Relaxed structures: Pm-3m KMgH3(100) on P4mm BaTiO3(100)

2 cells of KMgH3(100) on 2 of BaTiO3(100), with [01-1] along [011]; the film is strained by +1.6% and +0.1% in the plane and −0.2% along its normal. The learned potential PET-MAD placed the film on the substrate, for up to three pairs of terminations. DFT then relaxed up to 6 Å on each side of the interface, with the rest of the substrate held and the rest of the film rigid, and the same atoms of each slab alone.

The interface (10 Ba, 30 H, 10 K, 10 Mg, 30 O and 10 Ti atoms), relaxed in r2SCAN+rVV10:
100
Lattice="3.9762 4.0379 0 -3.9762 4.0379 0 0 0 53.76" pbc="T T F"
Ba 0.01 0.02 7.149
Ba 0.01 4.058 7.149
O -1.995 6.006 7.104
O 1.981 6.006 7.104
O -0.008 1.98 9.014
Ti -1.972 2.074 8.997
Ti 2.004 2.074 8.997
O -1.99 3.969 9.007
O 1.986 3.969 9.007
O -0.008 6.018 9.014
O -1.99 6.01 11.044
O 1.986 6.01 11.044
Ba 0.004 0.014 11.054
Ba 0.004 4.052 11.054
O 0 1.974 13.014
Ti -1.988 2.087 13.014
Ti 1.988 2.087 13.014
O -1.988 3.953 13.014
O 1.988 3.953 13.014
O 0 6.012 13.014
Ba 0 0.013 15.003
Ba 0 4.051 15.003
O -1.988 6.012 15.003
O 1.988 6.012 15.003
O 0 1.974 16.991
Ti -1.988 2.087 16.991
Ti 1.988 2.087 16.991
O -1.988 3.953 16.991
O 1.988 3.953 16.991
O 0 6.012 16.991
Ba 0 0.013 18.979
Ba 0 4.051 18.979
O -1.988 6.012 18.979
O 1.988 6.012 18.979
Ti 1.929 2.096 20.915
O 0.048 1.967 20.966
Ti -2.05 2.101 20.996
O -1.971 3.949 20.97
O 2.002 3.935 20.964
O 0.033 6.005 20.971
O -1.964 6 22.947
Ba -0.014 4.045 23.039
Ba 3.95 4.052 22.989
O 2.014 6.001 22.951
Ti 1.922 2.083 24.779
O 2.041 3.877 24.95
O 0.099 1.917 24.965
Ti -2.079 2.12 24.97
O -1.974 3.929 24.986
O 0.055 6.006 24.994
H 2.031 5.974 26.826
K 3.939 4.04 26.868
H 0.028 1.953 28.834
H 2.007 3.966 28.843
H -2.04 4.059 28.829
Mg 1.972 6.033 28.759
H -0.057 6.075 28.816
Mg -2.003 6.032 29.025
K -0.014 4.011 30.774
H 1.97 6.033 30.791
K -0.014 8.049 30.821
H -1.998 6.027 30.892
H -0.014 1.991 32.814
H -2.002 4.01 32.814
H 1.974 4.01 32.814
Mg -2.002 6.029 32.814
H -0.014 6.029 32.814
Mg 1.974 6.029 32.814
K -0.014 4.01 34.796
H -2.002 6.029 34.796
H 1.974 6.029 34.796
K -0.014 8.048 34.796
H -0.014 1.991 36.778
H -2.002 4.01 36.778
H 1.974 4.01 36.778
Mg -2.002 6.029 36.778
H -0.014 6.029 36.778
Mg 1.974 6.029 36.778
K -0.014 4.01 38.76
H -2.002 6.029 38.76
H 1.974 6.029 38.76
K -0.014 8.048 38.76
H -0.014 1.991 40.742
H -2.002 4.01 40.742
H 1.974 4.01 40.742
Mg -2.002 6.029 40.742
H -0.014 6.029 40.742
Mg 1.974 6.029 40.742
H 1.971 6.029 42.641
K -0.013 4.008 42.728
H -2.005 6.028 42.765
K -0.017 8.045 42.773
Mg 1.974 6.026 44.499
H -0.08 2.05 44.712
H -1.956 3.937 44.71
H 1.928 4.077 44.71
H 0.047 5.971 44.713
Mg -2.003 6.024 44.853
K -0.013 4.008 46.656
H -2.01 6.019 46.728

The strained slab of Pm-3m KMgH3(100) alone (30 H, 10 K and 10 Mg atoms), relaxed in r2SCAN+rVV10:
50
Lattice="3.9762 4.0379 0 -3.9762 4.0379 0 0 0 33.6" pbc="T T F"
H 1.974 6.019 6.832
K -0.007 8.043 6.907
Mg 1.978 6.023 8.713
H 0.054 1.93 8.84
H 2.025 3.936 8.846
H -2.043 4.076 8.845
H -0.073 6.083 8.841
Mg -1.997 6.025 9.079
K -0.011 4.004 10.799
H 1.979 6.026 10.796
K -0.006 8.044 10.847
H -1.998 6.025 10.929
H -0.008 1.988 12.835
H -1.996 4.007 12.835
H 1.98 4.007 12.835
Mg -1.996 6.026 12.835
H -0.008 6.026 12.835
Mg 1.98 6.026 12.835
K -0.008 4.007 14.816
H -1.996 6.026 14.816
H 1.98 6.026 14.816
K -0.008 8.045 14.816
H -0.008 1.988 16.798
H -1.996 4.007 16.798
H 1.98 4.007 16.798
Mg -1.996 6.026 16.798
H -0.008 6.026 16.798
Mg 1.98 6.026 16.798
K -0.008 4.007 18.78
H -1.996 6.026 18.78
H 1.98 6.026 18.78
K -0.008 8.045 18.78
H -0.008 1.988 20.762
H -1.996 4.007 20.762
H 1.98 4.007 20.762
Mg -1.996 6.026 20.762
H -0.008 6.026 20.762
Mg 1.98 6.026 20.762
K -0.008 4.005 22.748
H 1.976 6.026 22.662
H -1.999 6.025 22.785
K -0.012 8.042 22.793
Mg 1.979 6.023 24.52
H -0.075 2.047 24.733
H -1.951 3.934 24.73
H 1.933 4.074 24.73
H 0.052 5.967 24.733
Mg -1.997 6.021 24.873
K -0.008 4.005 26.676
H -2.005 6.016 26.748

The interface (10 Ba, 30 H, 10 K, 10 Mg, 30 O and 10 Ti atoms), relaxed in r2SCAN+rVV10:
100
Lattice="3.9762 4.0379 0 -3.9762 4.0379 0 0 0 53.76" pbc="T T F"
O 0.096 1.929 6.701
O -1.941 3.887 6.723
O 2.035 3.887 6.723
O 0.096 5.967 6.701
Ti -2.064 2.096 6.833
Ti 1.912 2.096 6.833
Ba -0.019 4.047 8.634
Ba 3.957 4.047 8.634
O -1.966 6.004 8.714
O 2.011 6.004 8.714
O 0.048 1.962 10.701
Ti -2.057 2.101 10.719
Ti 1.919 2.101 10.719
O -1.969 3.935 10.704
O 2.007 3.935 10.704
O 0.048 6 10.701
Ba 0 0.013 12.687
Ba 0 4.051 12.687
O -1.988 6.012 12.687
O 1.988 6.012 12.687
O 0 1.974 14.675
Ti -1.988 2.087 14.675
Ti 1.988 2.087 14.675
O -1.988 3.953 14.675
O 1.988 3.953 14.675
O 0 6.012 14.675
Ba 0 0.013 16.663
Ba 0 4.051 16.663
O -1.988 6.012 16.663
O 1.988 6.012 16.663
O 0 1.974 18.651
Ti -1.988 2.087 18.651
Ti 1.988 2.087 18.651
O -1.988 3.953 18.651
O 1.988 3.953 18.651
O 0 6.012 18.651
Ba -0.003 0.013 20.614
Ba -0.002 4.049 20.605
O -1.988 6.011 20.619
O 1.99 6.014 20.637
O -0.003 1.991 22.647
O -1.981 3.964 22.644
O 0.013 6.014 22.639
Ti -2.001 2.077 22.653
Ti 1.976 2.078 22.67
O 1.982 3.979 22.651
Ba -0.008 0.018 24.541
Ba -0.006 4.055 24.482
O -1.978 6.003 24.531
O 1.983 6.025 24.61
H -0.029 0.055 27.262
K -2.013 2.071 27.275
Mg -0.027 0.06 29.124
H -0.07 2.149 29.235
H -1.955 4.05 29.23
H 1.897 4.151 29.229
H 0.012 6.052 29.24
Mg -0.03 4.101 29.465
H -0.029 0.064 31.192
K -2.017 2.082 31.234
K 1.959 2.083 31.188
H -0.03 4.101 31.319
Mg -0.029 0.064 33.23
H -0.029 2.083 33.23
H -2.017 4.101 33.23
Mg -0.029 4.101 33.23
H 1.959 4.101 33.23
H -0.029 6.12 33.23
H -0.029 0.064 35.212
K -2.017 2.083 35.212
K 1.959 2.083 35.212
H -0.029 4.101 35.212
Mg -0.029 0.064 37.194
H -0.029 2.083 37.194
H -2.017 4.101 37.194
Mg -0.029 4.101 37.194
H 1.959 4.101 37.194
H -0.029 6.12 37.194
H -0.029 0.064 39.176
K -2.017 2.083 39.176
K 1.959 2.083 39.176
H -0.029 4.101 39.176
Mg -0.029 0.064 41.158
H -0.029 2.083 41.158
H -2.017 4.101 41.158
Mg -0.029 4.101 41.158
H 1.959 4.101 41.158
H -0.029 6.12 41.158
H -0.033 0.063 43.057
K 1.959 2.08 43.144
K -2.021 2.08 43.189
H -0.032 4.101 43.181
Mg -0.03 0.061 44.915
H 0.016 2.01 45.126
H 2.02 4.043 45.129
H -2.083 4.16 45.128
H -0.076 6.188 45.126
Mg -0.03 4.096 45.269
K 1.959 2.08 47.072
H -0.038 4.092 47.144
